Relaxed structures: I4/mmm Ba2HfS4(001) on I-42m Zr3GeO8(001)

1 cell of Ba2HfS4(001) on 1 of Zr3GeO8(001), with [100] along [100]; the film is strained by +1.8% and +1.8% in the plane and −0.7% along its normal. The learned potential PET-MAD placed the film on the substrate, for up to three pairs of terminations. DFT then relaxed up to 6 Å on each side of the interface, with the rest of the substrate held and the rest of the film rigid, and the same atoms of each slab alone.

The interface (6 Ba, 4 Ge, 3 Hf, 32 O, 12 S and 12 Zr atoms), relaxed in r2SCAN+rVV10:
69
Lattice="5.0088 0 0 0 5.0088 0 0 0 56" pbc="T T F"
O 1.163 1.177 6.631
O 3.839 3.853 6.632
Zr 2.498 0.009 7.588
Zr 5.004 2.514 7.589
O 3.505 1.508 8.481
O 1.502 3.511 8.479
O 1.074 1.077 9.306
O 3.936 3.934 9.306
Ge 0 0 10.217
Zr 2.503 2.506 10.193
O 3.93 1.078 11.129
O 1.079 3.932 11.13
O 1.519 1.519 11.873
O 3.49 3.49 11.873
Zr 2.504 0 12.824
Zr 0 2.504 12.824
O 4.023 0.986 13.776
O 0.986 4.023 13.776
O 1.435 1.435 14.501
O 3.573 3.573 14.501
Zr 0 0 15.438
Ge 2.504 2.504 15.438
O 3.573 1.435 16.375
O 1.435 3.573 16.375
O 0.986 0.986 17.1
O 4.023 4.023 17.1
Zr 2.504 0 18.051
Zr 0 2.504 18.051
O 3.49 1.519 19.003
O 1.519 3.49 19.003
O 1.069 1.069 19.728
O 3.94 3.94 19.728
Ge 0 0 20.665
Zr 2.504 2.504 20.665
O 3.941 1.067 21.592
O 1.067 3.941 21.592
O 1.526 1.526 22.349
O 3.483 3.482 22.346
Zr 5.006 2.501 23.282
Zr 2.501 5.006 23.282
O 3.996 1.006 24.219
O 1.009 3.993 24.22
O 1.372 1.368 25.023
O 3.633 3.629 25.01
Ge 2.506 2.502 25.812
Zr 5.001 4.997 25.953
O 3.558 1.454 26.753
O 1.458 3.554 26.753
S 4.918 4.914 28.709
Ba 2.433 2.428 29.093
Hf 4.925 4.92 31.248
S 4.925 2.415 31.271
S 2.42 4.92 31.271
Ba 2.419 2.413 33.446
S 4.922 4.918 33.783
S 2.418 2.413 36.515
Ba 4.923 4.917 36.852
Hf 2.418 2.413 39.054
S 4.922 2.412 39.055
S 2.421 4.918 39.054
Ba 4.923 4.917 41.257
S 2.418 2.413 41.594
S 4.922 4.918 44.325
Ba 2.419 2.413 44.663
S 4.93 2.411 46.862
S 2.42 4.915 46.862
Hf 4.923 4.915 46.902
Ba 2.425 2.412 48.959
S 4.916 4.913 49.402

The strained slab of I4/mmm Ba2HfS4(001) alone (6 Ba, 3 Hf and 12 S atoms), relaxed in r2SCAN+rVV10:
21
Lattice="5.0088 0 0 0 5.0088 0 0 0 34.56" pbc="T T F"
S 4.901 4.895 6.925
Ba 2.399 2.391 7.346
Hf 4.902 4.895 9.43
S 4.903 2.391 9.466
S 2.398 4.895 9.466
Ba 2.398 2.391 11.671
S 4.901 4.896 12.009
S 2.397 2.392 14.74
Ba 4.902 4.895 15.078
Hf 2.397 2.392 17.279
S 4.902 2.39 17.28
S 2.4 4.896 17.279
Ba 4.902 4.895 19.482
S 2.397 2.392 19.819
S 4.902 4.896 22.55
Ba 2.398 2.391 22.888
S 4.909 2.389 25.088
S 2.399 4.894 25.088
Hf 4.903 4.894 25.127
Ba 2.405 2.39 27.184
S 4.895 4.891 27.627

The interface (6 Ba, 4 Ge, 3 Hf, 32 O, 12 S and 12 Zr atoms), relaxed in r2SCAN+rVV10:
69
Lattice="5.0088 0 0 0 5.0088 0 0 0 56" pbc="T T F"
O 1.334 1.342 6.505
O 3.663 3.671 6.504
Ge 2.499 2.505 7.21
Zr 5.003 0.002 7.441
O 3.58 1.425 8.172
O 1.418 3.585 8.173
O 0.961 0.966 9.107
O 4.038 4.044 9.106
Zr 2.501 0.003 9.997
Zr 5.007 2.507 9.996
O 3.478 1.532 10.927
O 1.53 3.48 10.925
O 1.069 1.069 11.689
O 3.94 3.94 11.689
Ge 0 0 12.626
Zr 2.504 2.504 12.626
O 3.94 1.069 13.563
O 1.069 3.94 13.563
O 1.519 1.519 14.288
O 3.49 3.49 14.288
Zr 2.504 0 15.24
Zr 0 2.504 15.24
O 4.023 0.986 16.191
O 0.986 4.023 16.191
O 1.435 1.435 16.916
O 3.573 3.573 16.916
Zr 0 0 17.853
Ge 2.504 2.504 17.853
O 3.573 1.435 18.79
O 1.435 3.573 18.79
O 0.986 0.986 19.515
O 4.023 4.023 19.515
Zr 2.504 0 20.467
Zr 0 2.504 20.467
O 3.493 1.543 21.402
O 1.51 3.472 21.405
O 1.143 1.028 22.178
O 3.859 3.985 22.178
Ge 5.007 0.001 23.059
Zr 2.502 2.506 23.115
O 4.068 1.234 23.912
O 0.935 3.779 23.919
O 1.633 1.363 24.935
O 3.366 3.646 24.941
Zr 5.003 2.502 25.486
Zr 2.495 0.002 26.144
O 4.044 1.28 26.71
O 0.965 3.709 26.717
S 2.466 0.047 28.842
Ba 5.006 2.536 29.108
Hf 2.483 0.037 31.371
S 4.985 0.036 31.371
S 2.484 2.543 31.353
Ba 4.983 2.544 33.554
S 2.478 0.041 33.892
S 4.983 2.545 36.623
Ba 2.479 0.04 36.961
S 4.985 0.04 39.162
S 2.478 2.543 39.163
Hf 4.983 2.545 39.162
Ba 2.479 0.04 41.365
S 4.982 2.545 41.702
S 2.478 0.04 44.433
Ba 4.983 2.544 44.771
Hf 2.479 0.038 47.01
S 4.984 0.038 46.971
S 2.486 2.543 46.971
Ba 4.99 2.544 49.067
S 2.472 0.036 49.51
